Relaxed surfaces of KB6 (Pm-3m)

Miller indices refer to the conventional cell with roughly a = 4.2 Å. A slab's termination, or an adsorbate's site, needn't be the most stable one. Unless it was free, the lattice is the bulk crystal's, which may come from another functional.

A (100) slab (24 B and 4 K atoms), relaxed in RPBE:
28
Lattice="6.0211 0 0 0 6.0211 0 0 0 24.0751" pbc="T T F"
K 0 0 7.865
B 3.011 0 8.965
B 0 3.011 8.965
B 2.093 0.931 9.98
B 3.928 0.931 9.98
B 0.931 2.093 9.98
B 5.09 2.093 9.98
B 0.931 3.928 9.98
B 5.09 3.928 9.98
B 2.093 5.09 9.98
B 3.928 5.09 9.98
B 3.011 0 11.135
B 0 3.011 11.135
K 0 0 12.045
K 3.011 3.011 12.03
B 3.011 0 12.94
B 0 3.011 12.94
B 2.08 0.917 14.095
B 3.941 0.917 14.095
B 0.917 2.08 14.095
B 5.104 2.08 14.095
B 0.917 3.941 14.095
B 5.104 3.941 14.095
B 2.08 5.104 14.095
B 3.941 5.104 14.095
B 3.011 0 15.11
B 0 3.011 15.11
K 3.011 3.011 16.21

A (100) slab with N added as an adsorbate (24 B, 4 K and 1 N atoms), relaxed in RPBE with the first 17 atoms held:
29
Lattice="6.0211 0 0 0 6.0211 0 0 0 24.0751" pbc="T T F"
K 0 0 6.615
B 3.011 0 7.715
B 0 3.011 7.715
B 2.093 0.931 8.73
B 3.928 0.931 8.73
B 0.931 2.093 8.73
B 5.09 2.093 8.73
B 0.931 3.928 8.73
B 5.09 3.928 8.73
B 2.093 5.09 8.73
B 3.928 5.09 8.73
B 3.011 0 9.885
B 0 3.011 9.885
K 0 0 10.795
K 3.011 3.011 10.78
B 3.011 0 11.69
B 0 3.011 11.69
B 0.908 2.039 12.819
B 5.116 2.038 12.818
B 2.079 0.883 12.883
B 3.944 0.884 12.883
B 0.918 3.908 12.93
B 5.105 3.909 12.93
B 2.113 5.084 12.867
B 3.91 5.084 12.866
B 3.012 0.001 13.934
B 0.004 2.751 14.074
N 6.017 4.091 14.393
K 3.014 3.043 15.078
